Relaxed structures: ZrSe3 on MoO3

In the stack, the two sheets are strained by up to about 3% to share a cell.

The stack (Mo18O54Se36Zr12), relaxed in r2SCAN+rVV10:
120
Lattice="11.5724 0 0 -3.7765 10.8396 0 0 0 29.5556" pbc="T T F"
O 0.143 0.902 6.97
O 4 0.903 6.973
O 7.858 0.901 6.971
O 0.171 4.517 6.97
O 4.029 4.516 6.973
O 7.886 4.516 6.97
O 0.197 8.129 6.971
O 4.054 8.128 6.973
O 7.912 8.128 6.97
Mo 0.279 0.901 8.635
Mo 4.137 0.903 8.639
Mo 7.994 0.901 8.637
Mo 0.307 4.516 8.636
Mo 4.164 4.516 8.639
Mo 8.022 4.514 8.636
Mo 0.333 8.13 8.637
Mo 4.19 8.128 8.638
Mo 8.048 8.128 8.635
O 2.019 0.903 8.885
O 5.877 0.903 8.885
O 9.734 0.903 8.885
O 2.047 4.517 8.884
O 5.905 4.517 8.885
O 9.762 4.516 8.884
O -1.785 8.129 8.882
O 2.073 8.129 8.884
O 5.93 8.128 8.883
O 0.002 2.711 9.209
O 3.859 2.711 9.212
O 7.716 2.71 9.209
O 0.029 6.324 9.21
O 3.885 6.323 9.212
O 7.744 6.323 9.21
O 0.055 9.938 9.212
O 3.912 9.936 9.213
O 7.77 9.937 9.208
O 0.008 0.902 11.054
O 3.867 0.903 11.068
O 7.723 0.905 11.064
O 0.036 4.516 11.056
O 3.892 4.517 11.07
O 7.749 4.517 11.059
O 0.062 8.128 11.058
O 3.919 8.13 11.069
O 7.776 8.131 11.053
O 1.868 2.712 11.41
O 5.721 2.711 11.406
O 9.578 2.712 11.405
O -1.966 6.325 11.406
O 1.893 6.325 11.407
O 5.745 6.324 11.404
O -1.937 9.938 11.405
O 1.92 9.937 11.408
O 5.776 9.937 11.406
Mo -0.238 2.71 11.636
Mo 7.476 2.713 11.646
Mo -0.21 6.323 11.641
Mo 7.501 6.327 11.635
Mo -0.182 9.935 11.647
Mo 7.532 9.938 11.642
Mo 3.622 2.711 11.654
Mo 3.646 6.325 11.656
Mo 3.675 9.94 11.651
O -0.114 2.697 13.306
O 3.746 2.704 13.327
O 7.591 2.727 13.318
O -0.079 6.31 13.312
O 3.762 6.327 13.329
O 7.626 6.344 13.305
O -0.062 9.916 13.319
O 7.657 9.94 13.313
O 3.796 9.954 13.323
Se 6.543 1.339 16.336
Se 8.761 2.104 16.339
Se 2.33 3.922 16.315
Se 5.29 4.954 16.328
Se 1.077 7.536 16.32
Se 6.231 9.331 16.327
Se -2.386 10.381 16.343
Se 3.603 0.32 16.354
Se 0.114 3.156 16.402
Se 7.509 5.715 16.381
Se -1.14 6.769 16.364
Se 4.018 8.556 16.366
Zr 4.506 10.756 17.949
Zr 1.871 1.735 17.959
Zr 7.021 3.526 17.953
Zr 0.615 5.352 17.956
Zr 5.765 7.143 17.955
Zr -0.647 8.962 17.951
Se 10.864 0.823 18.937
Se 4.448 2.633 18.936
Se 9.605 4.438 18.94
Se 3.19 6.244 18.937
Se 8.346 8.053 18.937
Se 1.931 9.858 18.936
Se 7.661 1.727 19.934
Se 1.249 3.541 19.938
Se 6.398 5.34 19.936
Se -0.013 7.154 19.935
Se 5.145 8.957 19.934
Se -1.275 10.763 19.936
Zr 5.083 0.829 20.908
Zr 10.24 2.635 20.909
Zr 3.824 4.441 20.912
Zr 8.98 6.249 20.908
Zr 2.565 8.054 20.908
Zr 7.722 9.861 20.91
Se 9.77 0.445 22.536
Se 0.415 1.219 22.512
Se 3.355 2.251 22.535
Se 5.573 3.024 22.512
Se 8.511 4.058 22.535
Se -0.844 4.832 22.512
Se 2.096 5.866 22.536
Se 4.313 6.639 22.512
Se 7.253 7.671 22.536
Se -2.102 8.445 22.512
Se 0.837 9.478 22.535
Se 3.054 10.251 22.512
